Relaxed surfaces of WO3 (P-3m1)

Miller indices refer to the conventional cell with roughly a = 10.0 Å, c = 3.9 Å. A slab's termination, or an adsorbate's site, needn't be the most stable one. Unless it was free, the lattice is the bulk crystal's, which may come from another functional.

A (10-10) slab (72 O and 24 W atoms), relaxed in r2SCAN:
96
Lattice="7.9037 0 0 0 10.0058 0 0 0 32.0706" pbc="T T F"
O 3.901 2.735 7.266
O 7.853 7.271 7.266
O 7.903 4.945 8.713
O 3.951 5.06 8.713
W 3.665 3.178 8.88
W 7.617 6.828 8.88
O 5.988 3.106 9.034
O 1.859 3.171 8.992
O 5.811 6.835 8.992
O 2.036 6.9 9.034
W 7.705 3.181 9.416
W 3.753 6.825 9.416
O 0.091 1.349 9.681
O 3.926 1.44 9.703
O 7.878 8.566 9.703
O 4.042 8.657 9.681
W 4.232 0.124 10.972
O 5.982 0.101 10.96
O 3.89 3.787 10.99
O 7.842 6.219 10.99
W 0.28 9.882 10.972
O 2.03 9.905 10.96
O 7.717 3.62 11.098
O 3.765 6.386 11.098
O 0.104 1.281 12.366
O 3.965 1.273 12.391
W 3.615 4.804 12.425
O 1.861 4.915 12.418
O 5.813 5.091 12.418
W 7.567 5.202 12.425
O 0.013 8.733 12.391
O 4.056 8.724 12.366
O 3.915 3.582 13.725
O 7.846 3.669 13.662
O 3.894 6.337 13.662
O 7.867 6.424 13.725
W 0.262 1.923 14.089
W 4.214 8.083 14.089
O 5.958 1.801 14.181
O 2.006 1.878 14.216
O 5.958 8.128 14.216
O 2.006 8.205 14.181
W 4.216 1.739 14.311
W 0.264 8.266 14.311
O 0.01 0.032 14.631
O 3.962 9.974 14.631
O 7.861 2.238 16
O 3.909 7.768 16
O 3.994 2.238 16.071
O 0.042 7.768 16.071
O 3.942 0.032 17.439
O 7.894 9.974 17.439
W 7.64 1.739 17.76
W 3.688 8.266 17.76
O 5.898 1.801 17.889
O 1.946 1.878 17.855
O 5.898 8.128 17.855
O 1.946 8.205 17.889
W 3.69 1.923 17.981
W 7.642 8.083 17.981
O 0.037 3.582 18.346
O 3.989 6.424 18.346
O 4.01 3.669 18.409
O 0.058 6.337 18.409
W 0.337 4.804 19.646
W 4.289 5.202 19.646
O 3.847 1.281 19.705
O 7.89 1.273 19.68
O 2.091 4.915 19.652
O 6.043 5.091 19.652
O 3.939 8.733 19.68
O 7.799 8.724 19.705
O 4.138 3.62 20.973
O 0.186 6.386 20.973
O 5.874 0.101 21.111
W 7.624 0.124 21.099
O 0.062 3.787 21.081
O 4.013 6.219 21.081
O 1.922 9.905 21.111
W 3.672 9.882 21.099
O 3.861 1.349 22.39
O 0.026 1.44 22.367
O 3.978 8.566 22.367
O 7.813 8.657 22.39
W 4.151 3.181 22.655
W 0.199 6.825 22.655
O 5.867 3.106 23.036
O 1.916 6.9 23.036
O 2.093 3.171 23.078
O 6.045 6.835 23.078
W 0.287 3.178 23.19
W 4.238 6.828 23.19
O 3.953 4.945 23.357
O 0.001 5.06 23.357
O 0.051 2.735 24.805
O 4.003 7.271 24.805

A (0001) slab (54 O and 18 W atoms), relaxed in r2SCAN:
72
Lattice="10.0058 0 0 -5.0029 8.6653 0 0 0 26.7032" pbc="T T F"
O 0 3.579 7.233
O -1.903 6.876 7.233
O 1.903 6.876 7.233
W 0 3.655 8.915
W -1.838 6.838 8.915
W 1.838 6.838 8.915
O 2.778 0.065 9.249
O 7.228 0.065 9.249
O 1.445 2.374 9.249
O 8.561 2.374 9.249
O -1.28 5.038 9.183
O 1.28 5.038 9.183
O 3.67 6.227 9.249
O 6.336 6.227 9.249
O 0 7.255 9.183
O 5.003 1.426 9.293
O 3.736 3.62 9.293
O 6.27 3.62 9.293
W 3.173 1.832 9.708
W 6.833 1.832 9.708
W 5.003 5.001 9.708
O 0 3.562 11.257
O -1.918 6.884 11.257
O 1.918 6.884 11.257
O 3.201 1.848 11.429
O 6.805 1.848 11.429
O 5.003 4.969 11.429
W 0 3.643 12.981
W -1.848 6.844 12.981
W 1.848 6.844 12.981
O -1.282 5.037 13.199
O 1.282 5.037 13.199
O 0 7.257 13.199
O 2.754 0 13.352
O 7.252 0 13.352
O -1.377 2.385 13.352
O 1.377 2.385 13.352
O -3.626 6.28 13.352
O 3.626 6.28 13.352
O 5.003 1.409 13.504
O 3.721 3.628 13.504
O 6.284 3.628 13.504
W 3.155 1.821 13.722
W 6.851 1.821 13.722
W 5.003 5.023 13.722
O 0 3.697 15.274
O -1.802 6.817 15.274
O 1.802 6.817 15.274
O 3.085 1.781 15.446
O 6.921 1.781 15.446
O 5.003 5.103 15.446
W 0 3.664 16.996
W -1.83 6.833 16.996
W 1.83 6.833 16.996
O -1.267 5.045 17.411
O 1.267 5.045 17.411
O 0 7.24 17.411
O 5.003 1.41 17.521
O -1.333 2.438 17.454
O 1.333 2.438 17.454
O 3.723 3.627 17.521
O 6.283 3.627 17.521
O -3.558 6.292 17.454
O 3.558 6.292 17.454
O -2.225 8.601 17.454
O 2.225 8.601 17.454
W 3.165 1.827 17.788
W 6.841 1.827 17.788
W 5.003 5.011 17.788
O 3.1 1.79 19.47
O 6.906 1.79 19.47
O 5.003 5.086 19.47

A (11-20) slab (54 O and 18 W atoms), relaxed in r2SCAN:
72
Lattice="3.9519 0 0 0 17.3306 0 0 0 32.0085" pbc="T T F"
O 0.117 6.142 7.277
O 0.045 8.546 8.677
W 0.265 6.588 8.9
O 2.04 6.655 9.109
O 1.945 10.308 9.126
W 3.693 10.218 9.428
O 0.037 12.07 9.528
O 3.94 14.863 9.503
O 0.016 4.801 9.699
W 3.773 13.649 10.672
O 2 13.519 10.831
O 2.045 3.487 10.955
O 0.104 7.161 11.035
O 3.786 9.85 11.112
W 0.303 3.726 11.203
O 3.916 2.259 12.302
O 0.011 12.172 12.257
O 0.06 14.802 12.285
O 0.24 4.969 12.405
O 2.118 6.917 12.847
W 0.366 7.04 12.778
O 1.932 10.508 13.009
W 3.684 10.64 13.087
O 0.105 8.731 13.365
O 3.93 17.199 13.712
W 0.279 15.325 14.019
O 1.904 1.694 14.122
O 2.026 15.396 14.086
W 3.652 1.636 14.201
O 3.904 3.552 14.597
O 0.018 6.274 14.555
O 3.916 11.085 14.812
O 0.02 13.675 14.783
O 1.931 4.943 15.848
W 3.675 4.936 15.756
O 3.843 1.408 15.992
O 0.109 15.923 16.016
O 2.021 12.388 16.161
W 0.277 12.395 16.252
O 3.932 3.656 17.226
O 0.036 6.245 17.197
O 0.048 13.779 17.412
O 3.934 11.057 17.454
W 0.3 15.695 17.807
O 1.926 1.934 17.922
O 2.048 15.636 17.886
W 3.673 2.006 17.989
O 0.022 0.131 18.297
O 3.847 8.6 18.644
W 0.268 6.691 18.922
O 2.02 6.822 18.999
W 3.586 10.29 19.23
O 1.833 10.414 19.162
O 3.712 12.362 19.603
O 3.891 2.528 19.724
O 0.036 15.071 19.706
O 3.941 5.159 19.751
W 3.649 13.604 20.805
O 0.166 7.481 20.896
O 3.848 10.17 20.974
O 1.907 13.844 21.054
O 1.952 3.811 21.178
W 0.179 3.681 21.336
O 3.936 12.53 22.31
O 0.012 2.468 22.505
O 3.914 5.261 22.481
W 0.258 7.112 22.581
O 2.007 7.023 22.883
O 1.912 10.675 22.899
W 3.687 10.742 23.109
O 3.906 8.785 23.332
O 3.835 11.188 24.732
